Relaxed structures: amorphous B57N27Si16 at 2.272 g/cm³

A learned potential made each cell by melting and quenching, and DFT then relaxed it at 0 K.

A cell of the glass, at a fixed density (B57N27Si16), relaxed in r2SCAN+rVV10:
100
Lattice="10.1806 0 0 0 10.1806 0 0 0 10.1806" pbc="T T T"
B 4.731 0.21 0.02
N 10.025 3.237 0.228
B 3.749 3.932 0.151
N 1.905 0.328 0.275
B 1.284 3.098 0.3
B 8.378 9.13 0.517
B 2.807 1.344 0.705
N 9.724 8.806 0.707
N 4.194 1.247 0.892
N 6.285 4.687 1.343
B 1.163 0.803 1.434
N 1.804 2.214 1.438
B 7.171 1.839 1.501
B 9.323 3.448 1.54
N 3.801 4.121 1.577
N 7.499 9.266 1.677
B 0.293 8.834 1.953
N 8.248 2.587 2.098
B 5.043 4.644 2.111
B 4.761 1.468 2.255
N 0.554 0.011 2.398
N 6.192 1.174 2.406
N 7.962 6.874 2.362
N 0.73 7.602 2.541
Si 2.771 3.142 2.62
Si 7.398 5.265 2.589
B 7.373 8.145 2.588
B 6.538 9.982 2.571
B 9.358 4.609 2.841
N 3.849 1.944 3.241
Si 9.534 6.649 3.192
B 8.188 3.301 3.429
B 5.384 5.112 3.688
Si 4.674 7.327 3.757
Si 2.05 7.584 3.753
B 6.26 8.735 3.789
B 1.542 3.522 4.03
Si 0.492 0.366 4.103
B 10.1 3.985 4.285
B 6.624 4.117 4.364
B 0.522 2.264 4.593
B 1.939 9.313 4.761
B 7.796 8.646 4.862
Si 4 2.34 4.964
B 7.596 2.812 5.006
B 4.955 4.078 5.015
B 4.29 5.653 4.995
B 2.424 5.985 4.964
B 9.289 7.627 5.011
B 9.201 9.555 5.205
B 1.447 4.646 5.272
B 3.519 9.134 5.265
B 0.476 8.732 5.398
B 4.967 9.95 5.409
N 5.236 1.177 5.489
B 6.681 1.407 5.507
B 2.012 2.793 5.51
B 9.274 2.993 5.469
B 6.349 8.99 5.542
B 7.644 0 5.968
B 9.958 4.623 5.976
Si 3.575 7.22 6.043
B 9.228 6.414 6.139
B 0.524 2.107 6.312
Si 6.451 3.741 6.388
B 5.015 5.976 6.576
B 1.217 3.695 6.787
Si 2.032 8.873 6.82
Si 6.148 7.658 6.918
Si 0.327 0.234 7.04
B 6.582 5.713 7.007
B 9.744 3.322 7.17
B 9.213 5.428 7.418
B 7.911 6.653 7.394
Si 8.393 0.254 7.917
B 7.691 5.093 8.147
Si 2.215 4.437 8.23
Si 4.279 5.34 8.28
B 0.141 6.205 8.394
B 8.455 7.765 8.548
N 5.692 8.265 8.49
N 1.454 5.894 8.77
N 9.759 7.417 8.909
Si 8.894 3.113 9.035
N 8.079 1.553 9.055
N 3.743 6.831 9.123
B 6.492 9.279 9.064
B 4.439 8.08 9.16
N 7.945 9.016 9.201
N 7.558 4.278 9.324
B 2.32 6.911 9.299
N 4.942 4.269 9.508
N 6.061 0.291 9.703
N 2.425 3.55 9.724
B 0.297 8.13 9.894
N 1.724 8.079 9.89
N 3.914 9.235 9.877
B 7.05 1.34 10.03
B 6.292 4.376 10.106
B 2.501 9.243 10.114

A cell of the glass, at a fixed density (B57N27Si16), relaxed in r2SCAN+rVV10:
100
Lattice="10.1806 0 0 0 10.1806 0 0 0 10.1806" pbc="T T T"
N 7.605 5.777 0.017
N 5.875 3.802 0.117
B 1.545 9.618 0.396
B 2.286 4.911 0.634
Si 9.264 5.684 0.644
N 4.861 1.623 0.749
B 6.468 5.015 0.659
B 1.216 2.499 0.91
B 4.892 3.068 0.87
B 2.979 7.189 0.908
N 6.528 7.759 0.995
B 6.045 9.079 0.953
B 8.324 2.584 1.191
Si 9.314 9.539 1.484
N 3.22 5.892 1.557
B 1.955 8.301 1.616
B 2.509 3.532 1.821
N 5.782 5.574 1.757
B 9.939 2.572 1.945
N 7.309 1.869 2.045
B 9.099 4.13 2.007
N 4.143 3.582 2.058
B 6.001 6.944 2.065
Si 10.08 7.517 2.147
Si 5.751 1.191 2.181
B 1.2 9.541 2.241
N 5.762 9.7 2.21
B 4.446 5.143 2.286
B 2.051 5.26 2.261
B 1.381 2.335 2.6
Si 8.684 1.081 2.772
B 1.28 0.704 3.231
B 0.087 3.667 3.231
B 0.807 5.369 3.245
N 5.484 7.526 3.277
B 1.79 3.966 3.401
B 5.512 8.946 3.397
B 4.364 2.942 3.495
N 4.898 1.63 3.62
N 4.414 5.396 3.785
Si 8.489 4.45 3.948
B 4.961 6.596 4.282
Si 9.737 6.6 4.263
B 4.409 4.218 4.586
N 5.292 9.551 4.703
B 4.984 0.802 4.855
Si 0.776 0.753 5.136
Si 8.566 0.756 5.084
Si 0.991 3.746 5.111
Si 7.38 2.755 5.414
N 5.191 6.798 5.714
B 8.499 8.959 5.823
N 1.343 2.232 5.889
N 4.967 4.216 5.918
B 10.092 7.767 5.906
Si 5.74 8.447 5.975
N 7.436 8.146 6.148
N 4.784 1.381 6.179
B 5.653 5.473 6.305
B 9.936 9.666 6.304
B 5.424 2.837 6.467
Si 1.7 7.962 6.696
Si 10.138 4.727 6.89
N 6.928 5.44 7.054
B 1.805 2.262 7.225
Si 8.001 4.016 7.178
B 4.728 0.473 7.321
N 2.355 6.546 7.437
B 9.789 6.741 7.399
Si 7.763 6.941 7.417
N 5.315 9.329 7.415
N 5.418 2.927 8.016
B 1.087 5.973 8.024
B 1.794 9.448 7.958
B 0.085 10.043 7.991
B 1.431 0.984 8.19
B 2.655 3.404 8.211
B 4.066 2.526 8.357
B 1.101 4.087 8.492
N 4.077 1.007 8.654
N 7.795 3.203 8.714
B 3.068 6.38 8.704
N 6.892 7.763 8.722
B 5.982 8.912 8.652
B 10.054 1.275 9.014
B 6.346 3.305 9.009
B 2.717 0.259 9.08
B 0.227 6.964 9.135
B 2.74 4.732 9.233
B 0.673 8.641 9.219
B 2.478 8.741 9.414
B 0.535 2.814 9.593
B 8.633 2.574 9.656
B 0.998 5.498 9.737
N 3.256 7.479 9.664
B 4.967 0.723 9.846
N 5.752 9.703 9.857
B 10.079 10.041 9.91
B 1.294 1.118 10.002
B 7.041 7.122 10.001

A cell of the glass, at a fixed density (B57N27Si16), relaxed in r2SCAN+rVV10:
100
Lattice="10.1806 0 0 0 10.1806 0 0 0 10.1806" pbc="T T T"
B 8.873 9.91 0.052
N 6.822 4.333 0.245
N 3.647 7.624 0.286
B 0.706 7.848 0.487
N 4.875 2.902 0.574
B 0.258 9.576 0.7
B 9.442 4.321 0.839
B 7.863 5.182 0.823
N 2.781 1.656 0.977
B 2.4 7.196 0.987
B 9.243 8.314 0.975
B 5.881 3.743 1.134
Si 7.786 0.717 1.382
B 0.756 3.82 1.381
Si 2.194 5.171 1.35
B 3.978 2.251 1.475
N 6.356 8.282 1.581
Si 1.341 2.015 1.926
N 7.495 5.994 2.005
B 0.427 0.238 2.147
B 7.483 7.478 2.172
B 6.366 9.61 2.207
B 9.278 1.435 2.537
B 9.619 3.764 2.475
N 5.988 4.049 2.532
Si 1.379 7.478 2.654
N 4.194 2.384 2.905
B 8.649 8.456 2.852
B 6.841 5.146 2.97
B 9.09 10.042 3.034
B 1.575 9.689 3.106
B 5.038 3.426 3.422
B 5.916 0.009 3.71
Si 2.748 1.853 3.692
B 9.471 2.617 3.728
N 2.624 0.093 3.813
Si 0.407 5.874 4.15
B 9.409 4.194 4.196
B 8.799 1.189 4.253
N 6.944 5.264 4.447
B 7.327 0.431 4.62
N 4.831 4 4.739
N 4.897 9.918 4.732
Si 9.497 7.78 4.845
B 3.474 9.696 4.825
B 7.898 4.421 5.095
N 2.815 2.587 5.236
B 5.709 5.048 5.175
B 8.795 2.909 5.314
B 3.699 3.67 5.555
Si 0.106 1.168 5.652
B 5.728 9.476 5.844
N 2.799 9.05 5.947
N 7.098 9.982 5.886
B 1.604 2.449 5.963
Si 0.972 9.184 6.143
N 5.356 5.964 6.23
B 6.035 7.232 6.522
B 7.63 3.35 6.583
N 5.163 8.375 6.6
N 3.389 4.528 6.663
B 4.034 5.798 6.747
B 3.697 8.169 6.66
Si 8.085 7.145 6.786
B 8.973 2.141 6.935
N 1.372 3.237 7.123
Si 7.809 0.537 7.33
N 3.275 6.911 7.264
B 6.349 2.618 7.545
B 2.288 4.219 7.516
Si 8.216 5.019 7.854
N 6.327 1.199 7.986
B 0.313 9.037 8.039
Si 0.19 2.714 8.309
Si 2.032 6.378 8.318
B 9.165 7.923 8.275
N 5.574 3.465 8.442
B 6.597 6.057 8.537
B 8.889 9.621 8.524
B 5.197 0.617 8.716
N 4.051 1.552 8.8
B 0.622 7.57 8.859
B 6.512 4.324 9.048
N 0.947 1.381 9.07
B 1.96 4.645 9.181
B 0.149 0.15 9.283
B 4.74 2.708 9.337
N 5.702 6.786 9.322
N 2.652 9.583 9.435
Si 2.586 1.098 9.55
B 1.302 9.054 9.532
N 5.146 9.508 9.463
B 8.238 8.412 9.636
B 9.169 5.41 9.725
B 0.376 4.206 9.778
B 3.833 8.944 9.816
B 3.283 5.256 9.876
B 4.377 6.502 9.89
B 9.438 7.075 9.866
Si 6.337 8.331 9.993
